Relaxed structures: Pm-3m NbO(100) on I4/mmm TiAl3(001)

4 cells of NbO(100) on 5 of TiAl3(001), with [001] along [120]; the film is strained by +1.4% and +1.4% in the plane and −0.4% along its normal. The learned potential PET-MAD placed the film on the substrate, for up to three pairs of terminations. DFT then relaxed up to 6 Å on each side of the interface, with the rest of the substrate held and the rest of the film rigid, and the same atoms of each slab alone.

The interface (45 Al, 36 Nb, 36 O and 15 Ti atoms), relaxed in r2SCAN+rVV10:
132
Lattice="3.8156 7.6313 0 -7.6313 3.8156 0 0 0 38.4" pbc="T T F"
Al -3.816 1.908 7.469
Al 0 1.908 7.469
Al -5.726 3.818 7.469
Al -1.91 3.818 7.469
Al 1.906 3.818 7.469
Al -3.816 5.724 7.469
Al 0 5.724 7.469
Al -1.91 7.633 7.469
Al 1.906 7.633 7.469
Al -3.816 9.539 7.469
Ti -7.63 3.814 9.509
Ti -3.815 3.814 9.509
Ti 0.001 3.814 9.509
Ti -3.815 7.63 9.509
Ti 0.001 7.63 9.509
Al -1.908 1.907 9.567
Al -5.724 5.723 9.567
Al -1.908 5.723 9.567
Al 1.907 5.723 9.567
Al -1.908 9.539 9.567
Al -3.816 1.907 11.655
Al 0 1.907 11.655
Al -5.724 3.816 11.654
Al -1.909 3.816 11.654
Al 1.907 3.816 11.654
Al -3.816 5.723 11.655
Al 0 5.723 11.655
Al -1.909 7.632 11.654
Al 1.907 7.632 11.654
Al -3.816 9.538 11.655
Ti -1.908 1.907 13.761
Al -3.801 3.817 13.806
Al 0.001 3.8 13.806
Ti -5.72 5.709 13.767
Ti -1.893 5.727 13.767
Ti 1.893 5.719 13.767
Al -3.816 7.631 13.814
Al -0.002 7.646 13.806
Al 3.801 7.629 13.806
Ti -1.912 9.553 13.767
Al -3.793 1.937 15.909
Al -0.024 1.878 15.909
Al -5.724 3.816 15.899
Al -1.879 3.792 15.909
Al -3.777 5.722 15.92
Al 0 5.723 15.898
Al -5.724 7.592 15.919
Al -1.907 7.67 15.92
Al 1.879 7.654 15.909
Al -3.854 9.539 15.92
Al -5.742 5.642 17.985
Al -1.827 5.705 17.984
Al 1.827 5.741 17.981
Al -1.888 9.62 17.984
Ti 0.056 3.71 18.054
Ti -3.709 3.872 18.054
Ti 3.708 7.574 18.055
Ti -0.056 7.737 18.055
Ti -3.815 7.632 18.201
Al -1.907 1.908 18.525
Nb 0.196 1.219 20.402
Nb -4.006 2.597 20.404
Nb -1.219 4.011 20.403
Nb 1.737 4.555 20.4
Nb -4.549 5.549 20.401
Nb -1.732 6.893 20.401
Nb 1.223 7.437 20.402
O -3.814 7.632 20.392
Nb -3.074 9.713 20.402
O -1.906 1.908 20.613
O -5.721 3.817 20.872
O 0.002 5.724 20.872
O -0.016 0.958 22.593
O -3.793 2.857 22.593
Nb 0.955 2.864 22.604
O -0.957 3.798 22.592
O 1.933 4.747 22.579
Nb -2.861 4.771 22.603
O -4.745 5.746 22.579
O -1.926 6.7 22.579
Nb 2.863 6.677 22.604
O 0.96 7.651 22.592
Nb -0.954 8.585 22.604
O -2.884 9.519 22.579
Nb 0.005 0.961 24.649
Nb -3.814 2.855 24.65
O -5.72 3.816 24.643
Nb -0.956 3.816 24.65
Nb 1.909 4.756 24.644
Nb -4.754 5.721 24.643
O 0.003 5.723 24.643
Nb -1.901 6.69 24.644
Nb 0.965 7.63 24.649
Nb -2.869 9.541 24.644
O -1.905 1.908 24.663
O -3.813 7.631 24.659
O 0.006 0.951 26.741
O -3.809 2.859 26.741
Nb 0.953 2.862 26.671
O -0.955 3.82 26.741
Nb -2.862 4.77 26.671
O 1.914 4.767 26.741
O -4.77 5.728 26.741
O -1.901 6.675 26.741
Nb 2.861 6.678 26.671
O 0.953 7.636 26.741
Nb -0.954 8.586 26.671
O -2.862 9.544 26.741
O -1.901 1.907 28.77
O -5.716 3.815 28.77
O 0.007 5.723 28.77
O -3.809 7.631 28.77
Nb 0.004 0.957 28.924
Nb -3.812 2.865 28.924
Nb -0.93 3.807 28.923
Nb 1.912 4.773 28.924
Nb -4.745 5.714 28.923
Nb -1.904 6.681 28.924
Nb 0.978 7.622 28.923
Nb -2.837 9.53 28.923
Nb 0.962 2.87 30.808
Nb -2.853 4.778 30.808
Nb 2.87 6.685 30.808
Nb -0.945 8.593 30.808
O 0.01 0.955 30.937
O -3.805 2.862 30.937
O -0.943 3.818 30.936
O 1.918 4.77 30.937
O -4.759 5.726 30.936
O -1.898 6.678 30.937
O 0.964 7.633 30.936
O -2.851 9.541 30.936

The strained slab of Pm-3m NbO(100) alone (36 Nb and 36 O atoms), relaxed in r2SCAN+rVV10:
72
Lattice="3.8156 7.6313 0 -7.6313 3.8156 0 0 0 24" pbc="T T F"
O -1.903 1.908 6.671
O -5.718 3.815 6.672
O 0.004 5.722 6.672
O -3.81 7.63 6.672
Nb 0.007 0.955 7.019
Nb -3.811 2.86 7.021
Nb -0.963 3.822 7.019
Nb 1.914 4.767 7.019
Nb -4.739 5.71 7.018
Nb -1.901 6.679 7.022
Nb 0.972 7.624 7.019
Nb -2.858 9.539 7.02
O 0.01 0.951 9.038
O -3.807 2.857 9.041
Nb 0.961 2.86 8.956
O -0.946 3.814 9.039
Nb -2.855 4.768 8.964
O 1.917 4.765 9.038
O -4.763 5.723 9.038
O -1.897 6.675 9.041
Nb 2.868 6.676 8.962
O 0.961 7.63 9.04
Nb -0.947 8.584 8.956
O -2.855 9.538 9.04
O -1.897 1.905 11.084
O -5.713 3.813 11.083
O 0.01 5.72 11.083
O -3.806 7.628 11.083
Nb 0.013 0.952 11.169
Nb -3.803 2.86 11.171
Nb -0.948 3.814 11.169
Nb 1.919 4.764 11.169
Nb -4.761 5.721 11.169
Nb -1.897 6.672 11.172
Nb 0.963 7.628 11.167
Nb -2.857 9.538 11.167
O 0.012 0.949 13.234
O -3.804 2.857 13.234
Nb 0.959 2.86 13.165
O -0.949 3.818 13.234
Nb -2.857 4.768 13.165
O 1.92 4.764 13.234
O -4.765 5.726 13.234
O -1.896 6.672 13.234
Nb 2.867 6.675 13.165
O 0.959 7.633 13.234
Nb -0.949 8.583 13.165
O -2.857 9.541 13.234
O -1.895 1.905 15.263
O -5.711 3.813 15.263
O 0.012 5.721 15.263
O -3.803 7.628 15.263
Nb 0.009 0.955 15.417
Nb -3.806 2.862 15.417
Nb -0.924 3.804 15.416
Nb 1.917 4.77 15.417
Nb -4.74 5.712 15.416
Nb -1.899 6.678 15.417
Nb 0.984 7.619 15.416
Nb -2.832 9.527 15.416
Nb 0.968 2.867 17.301
Nb -2.848 4.775 17.301
Nb 2.876 6.683 17.301
Nb -0.94 8.591 17.301
O 0.016 0.952 17.43
O -3.8 2.86 17.43
O -0.938 3.815 17.429
O 1.924 4.768 17.43
O -4.754 5.723 17.429
O -1.892 6.675 17.43
O 0.97 7.631 17.429
O -2.846 9.539 17.429

The interface (45 Al, 36 Nb, 36 O and 15 Ti atoms), relaxed in r2SCAN+rVV10:
132
Lattice="3.8156 7.6313 0 -7.6313 3.8156 0 0 0 38.4" pbc="T T F"
Al -3.818 3.811 7.467
Al -0.002 3.811 7.467
Al -3.818 7.626 7.467
Al -0.002 7.627 7.467
Al 3.814 7.626 7.467
Ti -1.91 1.902 7.572
Ti -5.726 5.718 7.572
Ti -1.91 5.718 7.572
Ti 1.906 5.718 7.572
Ti -1.91 9.534 7.572
Al -3.817 1.909 9.618
Al -0.001 1.909 9.618
Al -5.727 3.814 9.617
Al -1.912 3.814 9.617
Al 1.904 3.814 9.617
Al -3.817 5.724 9.618
Al -0.001 5.724 9.618
Al -1.912 7.63 9.617
Al 1.904 7.63 9.617
Al -3.817 9.54 9.618
Ti 0 0 11.819
Al -1.909 1.908 11.755
Ti -3.816 3.816 11.819
Ti 0 3.816 11.819
Al -5.725 5.723 11.755
Al -1.909 5.723 11.755
Al 1.906 5.723 11.755
Ti -3.816 7.631 11.819
Ti 0 7.631 11.819
Al -1.909 9.539 11.755
Al -3.816 1.908 13.926
Al 0.004 1.906 13.93
Al -5.726 3.811 13.93
Al -1.904 3.811 13.924
Al 1.907 3.816 13.926
Al -3.82 5.718 13.924
Al 0.003 5.728 13.924
Al -1.913 7.636 13.924
Al 1.909 7.636 13.93
Al -3.821 9.541 13.93
Al -0.001 0 16.001
Al -3.817 3.819 16.014
Al -0.004 3.815 16.014
Ti -1.909 5.723 16.002
Al -3.813 7.632 16.014
Al 0 7.628 16.014
Ti -1.919 1.909 16.095
Ti -5.723 5.733 16.094
Ti 1.907 5.714 16.094
Ti -1.898 9.538 16.095
Al -0.097 1.943 18.114
Al -1.88 3.838 18.102
Al -5.691 3.911 18.112
Al -3.796 5.695 18.103
Al -0.021 5.752 18.102
Al 1.874 7.535 18.113
Al -1.937 7.609 18.102
Al -3.72 9.504 18.114
Al -3.816 1.908 18.275
Al 1.907 3.816 18.266
Nb -1.733 1.221 20.429
Nb -3.171 3.997 20.442
Nb -0.174 4.46 20.442
Nb -6.404 5.551 20.425
Nb 2.591 5.897 20.427
Nb -3.639 6.988 20.442
Nb -0.643 7.45 20.44
Nb -2.081 10.226 20.428
O -3.814 1.908 20.611
O 1.909 3.817 20.628
O -1.907 5.724 20.738
O -7.63 3.816 20.799
O -1.909 0.97 22.57
Nb -0.96 2.863 22.644
O -2.882 3.81 22.588
Nb -4.77 4.776 22.64
O 0.007 4.751 22.59
O -6.661 5.725 22.569
O 2.847 5.725 22.569
O -3.819 6.696 22.59
Nb 0.954 6.673 22.64
O -0.934 7.639 22.588
Nb -2.857 8.586 22.644
O -1.905 10.477 22.57
Nb -1.902 0.971 24.661
O -3.814 1.908 24.672
O -7.63 3.816 24.655
Nb -2.873 3.822 24.659
Nb -0.005 4.754 24.66
Nb -6.659 5.721 24.66
O -1.906 5.723 24.656
Nb 2.849 5.725 24.66
Nb -3.806 6.693 24.66
O -5.722 7.632 24.672
Nb -0.937 7.624 24.659
Nb -1.909 10.476 24.661
Nb -0.956 2.863 26.681
Nb -4.772 4.771 26.681
Nb 0.952 6.678 26.681
Nb -2.864 8.586 26.681
O -1.903 0.952 26.751
O 0.952 1.913 26.75
O -5.718 2.859 26.751
O -2.864 3.821 26.75
O 0.005 4.767 26.751
O 2.86 5.729 26.75
O -3.811 6.675 26.751
O -0.956 7.636 26.75
O -3.81 1.908 28.779
O -7.626 3.816 28.779
O -1.902 5.723 28.779
O -5.718 7.631 28.779
Nb -1.905 0.958 28.934
Nb -5.721 2.865 28.934
Nb -2.839 3.807 28.932
Nb 0.002 4.773 28.934
Nb -6.654 5.715 28.932
Nb -3.813 6.681 28.934
Nb -0.931 7.622 28.932
Nb -4.747 9.53 28.932
Nb -0.947 2.87 30.818
Nb -4.763 4.778 30.818
Nb 0.961 6.686 30.818
Nb -2.855 8.594 30.818
O -1.899 0.955 30.946
O -5.715 2.863 30.946
O -2.853 3.818 30.945
O 0.009 4.771 30.946
O -6.668 5.726 30.945
O -3.807 6.678 30.946
O -0.945 7.634 30.945
O -4.76 9.542 30.945
